Relaxed structures from a DFT study of one Hf atom on free-standing monolayer 1T-ZrS2 with two S vacancies, one in each face and as close as they can be

They can include metastable forms and reference structures, such as a clean host or a free molecule. Learned potentials proposed many of the starting structures, and made any amorphous part.

A slab (HfS30Zr16), relaxed in r2SCAN+rVV10:
47
Lattice="14.7135 0 0 -7.3568 12.7423 0 0 0 17" pbc="T T F"
S 11.32 3.145 6.363
S 4.587 9.07 6.807
S 2.595 12.211 6.752
S 9.805 5.915 6.93
S 0.914 8.949 6.923
S 8.003 2.794 7.026
S 6.303 5.746 7.036
S -0.833 5.539 7.08
S 2.726 5.658 7.136
S 8.404 9.04 7.158
S -2.721 9.124 7.212
S -1.144 12.229 7.245
S 4.592 2.604 7.298
S 1.047 2.196 7.446
Zr -1.34 2.795 7.627
Zr 10.045 1.769 8.011
Zr 6.377 7.872 8.194
Zr 4.308 11.099 8.18
S -5.019 11.982 8.165
Zr 2.69 7.89 8.348
Zr 0.809 11.132 8.3
Zr 11.673 5.031 8.442
Zr -0.941 7.81 8.41
Hf 0.017 0.057 8.553
Zr 8.287 4.889 8.604
Zr -4.353 7.717 8.601
Zr 6.541 1.61 8.746
Zr 4.64 4.806 8.724
S 12.368 0.808 8.828
Zr 1.002 4.758 8.786
Zr 3.055 1.669 8.9
Zr -2.681 10.967 8.981
Zr 8.686 10.013 9.364
S 6.34 10.687 9.66
S 8.515 0.508 9.775
S 10.065 3.586 9.804
S 2.785 10.126 9.758
S -1.073 3.725 9.869
S 4.648 7.092 9.863
S 8.15 7.197 9.932
S 1.027 6.944 9.956
S -0.659 9.937 9.998
S 6.452 3.774 10.143
S -2.474 6.837 10.103
S 4.775 0.503 10.279
S 2.781 3.69 10.29
S -3.994 9.626 10.637

A slab (HfS30Zr16), relaxed in r2SCAN+rVV10:
47
Lattice="14.7135 0 0 -7.3568 12.7423 0 0 0 17" pbc="T T F"
Hf 0.723 0.34 6.564
S 0.941 2.717 7.04
S 4.6 2.64 7.172
S 11.938 2.557 7.246
S 8.138 2.706 7.162
S -0.964 5.907 7.195
S 2.786 5.903 7.225
S 10.048 5.925 7.227
S 6.387 5.834 7.25
S -2.791 9.086 7.299
S -4.609 12.089 7.282
S -0.895 12.199 7.346
S 0.93 9.09 7.357
S 8.144 9.278 7.395
S 4.562 9.135 7.457
S 3.027 12.188 7.667
Zr 2.801 1.638 8.541
Zr 9.84 1.771 8.528
Zr -0.876 1.81 8.623
Zr 0.907 4.743 8.616
Zr -2.793 4.882 8.612
Zr 4.544 4.764 8.739
Zr 8.209 4.886 8.69
Zr 6.417 7.945 8.733
Zr -0.959 7.992 8.711
Zr -4.638 8.062 8.702
Zr 6.311 1.585 8.774
Zr 2.663 7.83 8.812
Zr -2.827 11.194 8.835
Zr 0.85 11.169 8.841
Zr 8.118 11.269 9.04
Zr 4.509 10.869 9.202
S 2.695 3.669 10.109
S 6.419 3.745 10.139
S 10.113 3.69 10.066
S -0.934 3.809 10.082
S -2.821 6.905 10.132
S 6.14 12.68 10.137
S 4.519 0.598 10.217
S 8.284 0.633 10.164
S 4.541 6.822 10.193
S 0.837 6.859 10.179
S 8.303 6.876 10.171
S -0.937 10.087 10.241
S -4.647 10.137 10.264
S 6.449 9.721 10.431
S 2.646 9.989 10.436

A slab (S30Zr16), relaxed in r2SCAN+rVV10:
46
Lattice="14.7135 0 0 -7.3568 12.7423 0 0 0 17" pbc="T T F"
S 1.079 2.805 6.716
S 11.711 2.804 6.715
S -0.963 5.968 6.94
S 4.696 2.751 6.959
S 8.092 2.75 6.958
S 2.818 5.931 7.047
S 9.97 5.931 7.046
S -2.856 9.082 7.136
S 0.931 9.081 7.137
S -0.963 12.206 7.126
S 6.393 5.857 7.165
S 4.622 9.005 7.245
S 8.165 9.005 7.245
S -4.919 12.199 7.346
S 2.993 12.199 7.344
Zr -0.962 2.113 7.779
Zr 2.942 1.771 8.232
Zr 9.847 1.77 8.23
Zr -2.837 4.924 8.371
Zr 0.911 4.923 8.372
Zr -0.963 7.998 8.501
Zr 6.394 1.599 8.606
Zr 4.576 4.839 8.612
Zr 8.212 4.839 8.611
Zr 2.663 7.908 8.634
Zr 10.125 7.908 8.633
Zr -2.802 11.165 8.597
Zr 0.876 11.166 8.596
Zr 6.394 7.839 8.769
Zr 4.517 10.822 8.817
Zr 8.271 10.821 8.817
S 6.394 12.646 8.767
S -0.963 3.574 9.68
S 2.622 3.63 9.845
S 10.166 3.629 9.844
S 4.458 0.64 9.931
S 8.331 0.64 9.93
S 6.394 3.723 10.048
S -2.723 6.863 9.993
S 0.797 6.863 9.993
S -0.962 10.115 10.009
S 4.489 6.819 10.147
S 8.3 6.82 10.146
S -4.585 10.071 10.197
S 2.659 10.071 10.197
S 6.394 9.872 10.285
